Relaxed structures from a DFT study of Mn on Ga's site at the Ga core of the 30° Shockley partial in GaAs (F-43m)

They can include metastable forms and reference structures, such as a clean host or a free molecule. Learned potentials proposed many of the starting structures, and made any amorphous part.

The defect in the dipole's cell (As288Ga287Mn, charge +2, net moment 4 μB), relaxed in r2SCAN:
576
Lattice="21.4436 -19.6645 0.9696 20.3312 19.6645 -0.8532 0 0 16.0337" pbc="T T T"
As 12.492 9.402 -0.36
Ga 28.724 10.219 -0.276
As 17.193 6.136 -0.182
Ga 26.452 6.947 -0.196
As 19.484 9.401 -0.168
As 26.424 9.394 -0.205
Ga 14.825 10.213 -0.238
Ga 21.799 10.213 -0.16
As 14.847 12.677 -0.217
Ga 24.111 13.481 -0.155
As 21.913 2.855 -0.06
Ga 17.259 3.685 -0.113
Ga 24.213 3.677 -0.085
As 24.15 6.127 -0.143
Ga 19.511 6.947 -0.149
As 21.8 12.668 -0.132
Ga 17.178 13.49 -0.147
As 17.241 15.95 -0.063
As 24.133 15.935 -0.085
Ga 19.576 16.782 -0.037
As 12.969 -0.457 0.144
As 19.733 -0.411 0.077
Ga 15.214 0.414 0.058
Ga 22.035 0.404 0.064
Ga 12.987 -2.918 0.289
Ga 26.868 -2.867 0.251
As 29.283 -6.957 0.404
As 31.61 -3.634 0.389
Ga 10.729 -6.304 0.471
Ga 31.608 -6.115 0.496
As 10.757 -3.896 0.475
As 8.393 -7.012 0.598
Ga 6.098 -2.9 0.714
Ga 33.965 -2.927 0.766
As 6.138 -0.427 0.853
Ga 3.901 0.445 0.957
As 34.263 -0.505 1.079
As 41.23 -0.42 1.081
Ga 38.943 0.413 1.16
As 4.221 2.885 1.197
Ga 6.584 3.684 1.263
As 6.637 6.14 1.369
Ga 34.579 3.763 1.508
As 34.546 6.203 1.534
Ga 32.253 0.632 1.573
Ga 8.982 6.921 1.559
Ga 11.325 10.24 1.619
As 11.428 2.807 1.683
As 32.252 3.021 1.673
As 13.688 6.129 1.723
Ga 29.916 6.984 1.694
As 29.898 9.424 1.706
As 9.58 -0.622 1.762
Ga 13.743 3.673 1.8
Ga 27.661 3.699 1.849
As 27.622 6.146 1.804
Ga 16.014 6.946 1.806
As 15.997 9.404 1.779
As 22.958 9.395 1.841
Ga 18.321 10.217 1.832
Ga 25.266 10.207 1.806
As 25.26 12.657 1.83
As 18.433 2.86 1.916
As 25.38 2.857 1.926
Ga 20.742 3.677 1.929
As 20.677 6.129 1.865
Ga 22.986 6.943 1.858
As 18.334 12.676 1.86
Ga 20.654 13.492 1.882
Ga 23.023 16.777 1.947
Ga 25.536 0.407 2.04
As 20.704 15.949 1.96
As 16.28 -0.414 2.118
As 23.235 -0.417 2.069
As 30.152 -0.412 2.062
Ga 11.764 0.395 2.077
Ga 18.577 0.411 2.077
As 18.738 -16.781 2.209
Ga 21.049 -15.949 2.167
As 21.115 -13.494 2.249
As 21.049 -3.68 2.198
Ga 16.411 -2.866 2.22
Ga 23.361 -2.869 2.203
Ga 16.52 -12.654 2.306
Ga 23.435 -12.68 2.26
As 16.51 -10.207 2.333
As 23.455 -10.222 2.291
Ga 18.821 -9.396 2.291
Ga 25.78 -9.415 2.336
As 25.772 -6.954 2.313
As 18.794 -6.945 2.276
Ga 21.107 -6.133 2.262
As 14.118 -3.703 2.308
As 28.064 -3.679 2.298
Ga 30.399 -2.871 2.349
Ga 14.158 -6.156 2.353
Ga 28.099 -6.145 2.384
Ga 9.555 -3.01 2.405
As 30.447 -10.267 2.487
Ga 11.879 -9.437 2.468
As 11.863 -6.997 2.496
As 32.786 -6.947 2.539
Ga 7.232 -6.2 2.613
Ga 35.122 -6.145 2.744
As 7.249 -3.757 2.664
Ga 7.492 0.414 2.741
As 35.161 -3.676 2.814
Ga 37.522 -2.85 2.898
As 2.831 -0.423 2.966
Ga 0.549 0.425 3.022
As 37.699 -0.388 3.093
Mn 35.37 0.467 3.141
As 7.797 2.826 3.256
As 35.659 2.917 3.507
Ga 10.171 3.582 3.609
As 10.164 6.067 3.596
Ga 33.393 6.989 3.562
Ga 31.056 3.773 3.706
As 31.078 6.203 3.689
Ga 12.492 6.925 3.701
As 12.492 9.401 3.65
Ga 28.735 10.226 3.721
As 14.928 2.854 3.848
As 17.188 6.128 3.826
Ga 26.456 6.956 3.812
As 19.486 9.4 3.838
As 26.431 9.404 3.8
Ga 14.821 10.22 3.769
Ga 21.803 10.215 3.848
As 14.839 12.689 3.788
As 21.916 2.857 3.943
As 28.806 2.891 3.87
Ga 17.252 3.673 3.899
Ga 24.213 3.679 3.921
As 24.155 6.13 3.861
Ga 19.508 6.943 3.86
As 21.813 12.672 3.874
Ga 17.168 13.502 3.858
Ga 24.127 13.49 3.851
As 24.178 15.948 3.919
As 17.217 15.966 3.936
Ga 28.946 0.455 4.031
Ga 19.551 16.785 3.97
As 19.769 -0.416 4.071
As 26.679 -0.425 4.08
Ga 15.058 0.41 4.091
Ga 22.061 0.406 4.055
As 22.189 -16.779 4.164
Ga 24.518 -15.951 4.178
Ga 17.607 -15.911 4.229
As 17.579 -3.688 4.221
As 24.539 -3.686 4.231
Ga 19.881 -2.867 4.191
As 12.734 -0.436 4.199
As 17.661 -13.464 4.301
As 24.587 -13.497 4.267
Ga 19.973 -12.66 4.263
Ga 26.919 -12.691 4.332
As 19.977 -10.208 4.293
Ga 22.294 -9.401 4.292
As 15.329 -6.963 4.341
As 22.272 -6.946 4.276
Ga 17.634 -6.14 4.282
Ga 24.593 -6.143 4.302
Ga 12.941 -2.884 4.3
Ga 26.86 -2.878 4.27
As 13.05 -10.242 4.438
As 26.948 -10.229 4.355
Ga 15.353 -9.411 4.351
As 29.287 -6.95 4.419
As 31.63 -3.622 4.428
Ga 29.281 -9.425 4.465
Ga 10.671 -6.14 4.486
Ga 31.617 -6.11 4.512
As 10.637 -3.662 4.497
As 8.384 -6.993 4.602
Ga 6.168 -2.902 4.716
Ga 33.981 -2.855 4.83
As 6.414 -0.439 4.812
Ga 4.09 0.418 4.929
As 41.126 -0.414 5.102
Ga 38.829 0.43 5.135
As 34.209 -0.396 5.192
As 4.251 2.873 5.195
Ga 6.6 3.675 5.257
As 6.648 6.135 5.366
Ga 34.554 3.806 5.501
As 34.533 6.233 5.566
Ga 8.988 6.922 5.561
Ga 11.327 10.242 5.629
Ga 32.174 0.656 5.743
As 11.388 2.784 5.714
As 32.232 3.044 5.718
As 13.678 6.112 5.736
Ga 29.907 6.995 5.709
As 29.894 9.432 5.709
Ga 13.725 3.648 5.818
As 27.614 6.15 5.813
Ga 16.007 6.937 5.813
As 15.994 9.399 5.782
As 22.957 9.391 5.848
Ga 18.319 10.215 5.835
Ga 25.265 10.202 5.815
As 25.255 12.65 5.844
As 18.439 2.858 5.92
As 25.365 2.857 5.936
Ga 20.747 3.675 5.935
Ga 27.643 3.705 5.879
As 20.68 6.127 5.871
Ga 22.989 6.94 5.865
As 18.335 12.677 5.857
Ga 20.657 13.492 5.881
Ga 23.028 16.784 5.936
Ga 18.596 0.409 6.049
As 20.709 15.95 5.951
As 16.305 -0.42 6.064
As 23.201 -0.421 6.083
As 30.082 -0.418 6.088
Ga 25.489 0.407 6.061
As 18.725 -16.777 6.211
Ga 21.043 -15.948 6.178
As 21.042 -3.683 6.211
Ga 16.412 -2.872 6.213
Ga 23.352 -2.872 6.215
As 21.109 -13.493 6.259
Ga 23.429 -12.675 6.271
Ga 16.517 -12.648 6.324
As 23.452 -10.22 6.3
Ga 18.82 -9.396 6.304
Ga 25.778 -9.415 6.348
As 25.769 -6.955 6.324
As 18.791 -6.945 6.291
Ga 14.162 -6.16 6.346
Ga 21.103 -6.136 6.274
As 14.12 -3.708 6.285
As 28.055 -3.682 6.316
Ga 11.629 0.383 6.273
As 16.508 -10.203 6.352
Ga 11.877 -9.441 6.442
As 11.865 -7.002 6.435
Ga 28.095 -6.147 6.399
Ga 30.388 -2.874 6.378
As 30.45 -10.266 6.494
As 32.787 -6.944 6.554
Ga 7.227 -6.213 6.631
Ga 9.524 -3.009 6.622
As 7.225 -3.774 6.709
Ga 35.122 -6.144 6.755
As 35.162 -3.672 6.843
Ga 37.515 -2.869 6.921
As 2.86 -0.414 6.899
Ga 7.353 0.434 6.94
Ga 0.568 0.428 6.966
As 37.661 -0.403 7.14
As 9.518 -0.616 7.251
Ga 35.364 0.466 7.279
As 7.761 2.852 7.284
As 35.604 2.915 7.491
Ga 10.15 3.6 7.631
As 10.156 6.078 7.607
Ga 33.371 7.024 7.59
As 31.061 6.223 7.705
Ga 12.489 6.927 7.71
As 12.493 9.401 7.658
Ga 28.724 10.219 7.73
Ga 31.044 3.792 7.752
As 17.195 6.134 7.832
Ga 26.451 6.947 7.828
As 19.485 9.401 7.844
As 26.424 9.394 7.811
Ga 14.825 10.215 7.773
As 14.85 12.682 7.789
As 14.95 2.851 7.855
As 28.794 2.895 7.881
Ga 17.262 3.682 7.903
Ga 24.209 3.675 7.94
As 24.149 6.126 7.873
Ga 19.513 6.946 7.866
Ga 21.801 10.212 7.855
As 21.801 12.667 7.881
Ga 17.181 13.493 7.863
Ga 24.112 13.48 7.858
As 24.134 15.934 7.927
As 17.243 15.953 7.937
As 21.91 2.854 7.956
Ga 19.576 16.784 7.972
As 19.73 -0.413 8.089
As 26.636 -0.424 8.082
Ga 15.217 0.413 8.075
Ga 22.031 0.403 8.074
Ga 28.894 0.453 8.05
As 22.197 -16.78 8.163
Ga 24.527 -15.954 8.175
Ga 17.592 -15.949 8.235
As 17.563 -3.681 8.232
As 24.53 -3.691 8.24
Ga 19.868 -2.864 8.202
As 12.972 -0.458 8.161
As 17.644 -13.494 8.311
As 24.591 -13.5 8.267
Ga 19.958 -12.676 8.273
Ga 26.925 -12.7 8.335
As 19.971 -10.221 8.303
Ga 22.288 -9.409 8.302
As 22.269 -6.954 8.285
Ga 17.623 -6.133 8.293
Ga 24.587 -6.147 8.312
Ga 12.989 -2.918 8.305
Ga 26.845 -2.874 8.283
As 26.951 -10.236 8.362
Ga 15.342 -9.399 8.365
As 15.315 -6.951 8.354
As 29.29 -6.949 8.429
As 31.641 -3.608 8.445
As 13.028 -10.2 8.455
Ga 29.283 -9.425 8.473
Ga 10.73 -6.304 8.486
Ga 31.618 -6.095 8.524
As 10.758 -3.896 8.491
As 8.393 -7.012 8.608
Ga 6.099 -2.901 8.728
Ga 34 -2.807 8.851
As 6.139 -0.428 8.865
Ga 3.902 0.444 8.967
As 41.201 -0.416 9.083
Ga 38.908 0.423 9.133
As 4.223 2.884 9.213
As 34.142 -0.357 9.256
Ga 6.585 3.684 9.28
As 6.638 6.141 9.386
Ga 34.49 3.767 9.531
As 34.531 6.204 9.562
Ga 8.983 6.921 9.576
Ga 11.327 10.24 9.637
As 11.429 2.806 9.7
As 32.191 3.007 9.718
As 13.69 6.127 9.739
Ga 29.895 7.019 9.719
As 29.889 9.451 9.722
As 9.581 -0.623 9.777
Ga 13.744 3.671 9.817
As 27.615 6.146 9.827
Ga 16.016 6.943 9.819
As 16 9.401 9.789
Ga 18.323 10.216 9.845
Ga 25.267 10.207 9.824
As 25.259 12.657 9.846
As 18.434 2.86 9.934
Ga 20.744 3.676 9.948
Ga 27.661 3.695 9.908
As 20.678 6.129 9.881
Ga 22.988 6.942 9.877
As 22.958 9.394 9.857
As 18.336 12.674 9.87
Ga 20.656 13.491 9.894
As 30.033 -0.413 10.032
As 25.373 2.859 9.951
As 20.706 15.948 9.97
Ga 23.024 16.777 9.959
As 16.284 -0.413 10.136
As 23.202 -0.421 10.092
Ga 11.765 0.393 10.093
Ga 18.583 0.411 10.096
Ga 25.489 0.408 10.077
As 18.732 -16.784 10.214
Ga 21.048 -15.953 10.181
As 21.039 -3.685 10.216
Ga 16.412 -2.865 10.238
Ga 23.349 -2.873 10.224
As 21.11 -13.499 10.265
Ga 16.506 -12.659 10.329
Ga 23.431 -12.684 10.276
As 23.45 -10.228 10.308
Ga 18.816 -9.4 10.309
As 25.764 -6.962 10.331
As 18.79 -6.949 10.294
Ga 21.101 -6.137 10.28
As 14.119 -3.7 10.325
As 28.044 -3.689 10.32
As 16.506 -10.212 10.354
Ga 25.775 -9.42 10.354
Ga 14.158 -6.152 10.372
Ga 28.088 -6.148 10.405
Ga 9.555 -3.01 10.421
Ga 30.359 -2.836 10.363
Ga 32.162 0.661 10.396
As 30.449 -10.267 10.505
Ga 11.875 -9.427 10.493
As 11.862 -6.989 10.515
As 32.792 -6.946 10.558
Ga 7.233 -6.202 10.627
As 7.249 -3.758 10.679
Ga 35.132 -6.157 10.754
As 35.191 -3.695 10.827
Ga 7.491 0.412 10.757
Ga 37.545 -2.887 10.923
As 2.83 -0.423 10.972
Ga 0.548 0.426 11.02
As 37.787 -0.433 11.126
Ga 35.512 0.381 11.206
As 7.797 2.824 11.273
As 35.624 2.863 11.472
Ga 10.171 3.58 11.626
As 10.164 6.065 11.612
Ga 33.382 7.002 11.585
Ga 31.081 3.857 11.732
As 31.054 6.268 11.712
Ga 12.492 6.922 11.717
As 12.494 9.396 11.666
Ga 28.731 10.235 11.745
As 17.188 6.129 11.843
Ga 26.456 6.958 11.835
As 26.429 9.406 11.821
Ga 14.826 10.208 11.781
As 14.849 12.669 11.796
As 14.928 2.854 11.866
As 28.844 2.866 11.887
Ga 17.252 3.674 11.917
Ga 24.215 3.679 11.948
As 24.155 6.131 11.883
Ga 19.508 6.944 11.877
As 19.485 9.4 11.855
Ga 21.803 10.215 11.864
As 21.811 12.673 11.89
Ga 17.178 13.485 11.878
Ga 24.126 13.491 11.867
As 24.176 15.949 11.935
As 21.917 2.858 11.966
As 17.235 15.943 11.958
Ga 19.564 16.776 11.988
As 19.768 -0.414 12.097
As 26.633 -0.423 12.107
Ga 15.06 0.411 12.108
Ga 22.059 0.408 12.088
Ga 28.913 0.389 12.055
As 22.188 -16.78 12.177
Ga 17.587 -15.953 12.236
Ga 24.518 -15.952 12.192
As 17.579 -3.686 12.24
As 24.527 -3.693 12.249
Ga 19.88 -2.866 12.212
As 12.735 -0.435 12.216
As 17.647 -13.498 12.313
As 24.587 -13.498 12.283
Ga 19.958 -12.677 12.278
Ga 26.919 -12.689 12.349
As 19.969 -10.222 12.309
Ga 22.285 -9.409 12.309
As 22.266 -6.955 12.293
Ga 17.634 -6.137 12.3
Ga 24.585 -6.148 12.319
Ga 12.941 -2.882 12.317
Ga 26.84 -2.871 12.287
As 26.95 -10.227 12.371
Ga 15.354 -9.405 12.37
As 15.331 -6.959 12.36
As 29.296 -6.943 12.431
As 31.656 -3.593 12.424
As 13.053 -10.231 12.46
Ga 29.284 -9.418 12.481
Ga 10.67 -6.135 12.506
Ga 31.624 -6.082 12.521
As 10.637 -3.658 12.515
As 8.382 -6.986 12.622
Ga 6.167 -2.904 12.732
Ga 34.041 -2.859 12.833
As 6.412 -0.441 12.827
Ga 4.086 0.417 12.942
Ga 32.264 0.65 12.893
As 41.169 -0.424 13.115
As 34.396 -0.439 13.221
Ga 38.893 0.42 13.174
As 4.249 2.872 13.211
Ga 6.598 3.673 13.273
As 6.647 6.134 13.382
Ga 34.525 3.764 13.498
As 34.546 6.201 13.562
Ga 8.987 6.92 13.576
Ga 11.326 10.24 13.641
As 11.386 2.783 13.731
As 32.245 2.976 13.669
Ga 29.9 7.016 13.735
As 29.891 9.448 13.738
Ga 13.723 3.648 13.835
As 13.677 6.111 13.753
As 27.619 6.145 13.832
Ga 16.006 6.936 13.831
As 15.994 9.397 13.802
Ga 25.264 10.205 13.834
As 18.438 2.861 13.94
Ga 27.671 3.692 13.867
As 20.678 6.129 13.89
Ga 22.988 6.942 13.883
As 22.956 9.393 13.867
Ga 18.319 10.211 13.855
As 18.336 12.67 13.882
As 25.253 12.652 13.863
Ga 20.657 13.49 13.902
As 30.265 -0.355 14.017
As 25.381 2.859 13.958
Ga 20.745 3.677 13.955
As 20.711 15.947 13.975
Ga 23.029 16.783 13.957
As 16.304 -0.419 14.084
As 23.211 -0.418 14.118
Ga 18.594 0.412 14.071
Ga 25.503 0.408 14.099
As 18.728 -16.783 14.221
Ga 21.043 -15.949 14.191
As 21.044 -3.682 14.231
Ga 16.412 -2.87 14.231
Ga 23.354 -2.87 14.235
As 21.108 -13.495 14.274
Ga 16.517 -12.658 14.333
Ga 23.428 -12.675 14.286
As 23.452 -10.22 14.316
Ga 18.819 -9.398 14.32
As 25.774 -6.951 14.337
As 18.792 -6.947 14.308
Ga 21.104 -6.135 14.292
As 14.12 -3.706 14.303
As 28.07 -3.669 14.315
Ga 30.389 -2.801 14.339
Ga 11.627 0.383 14.289
As 16.51 -10.211 14.366
Ga 25.778 -9.411 14.363
Ga 14.163 -6.157 14.364
Ga 28.101 -6.134 14.405
As 30.449 -10.268 14.509
Ga 11.878 -9.436 14.461
As 11.866 -6.998 14.455
As 32.787 -6.948 14.561
Ga 9.522 -3.008 14.64
Ga 7.226 -6.213 14.653
As 7.223 -3.773 14.729
Ga 35.133 -6.181 14.764
As 35.191 -3.727 14.835
Ga 37.537 -2.887 14.942
As 2.87 -0.415 14.919
Ga 0.583 0.428 14.99
Ga 7.349 0.433 14.958
As 37.767 -0.428 15.177
Ga 35.499 0.441 15.223
As 9.515 -0.615 15.269
As 7.759 2.851 15.301
As 35.629 2.894 15.481
Ga 10.149 3.6 15.648
As 10.155 6.078 15.623
Ga 33.387 7.007 15.581
Ga 31.089 3.762 15.682
As 31.081 6.201 15.706
Ga 12.488 6.928 15.726
As 14.948 2.852 15.872
As 28.832 2.891 15.884
Ga 29.028 0.449 15.988
As 26.734 -0.413 16.094
As 22.194 -16.779 16.179
Ga 24.525 -15.955 16.192
As 17.565 -3.68 16.249
Ga 19.869 -2.863 16.22
Ga 17.607 -15.955 16.252
As 17.652 -13.497 16.323
As 24.59 -13.5 16.283
Ga 19.962 -12.674 16.289
As 19.976 -10.219 16.318
Ga 22.292 -9.404 16.318
As 22.276 -6.949 16.301
Ga 17.624 -6.133 16.309
Ga 24.597 -6.139 16.325
As 24.548 -3.682 16.255
Ga 26.923 -12.702 16.35
As 26.948 -10.238 16.377
Ga 15.345 -9.401 16.376
As 15.316 -6.952 16.369
As 13.035 -10.212 16.466
Ga 29.279 -9.431 16.487
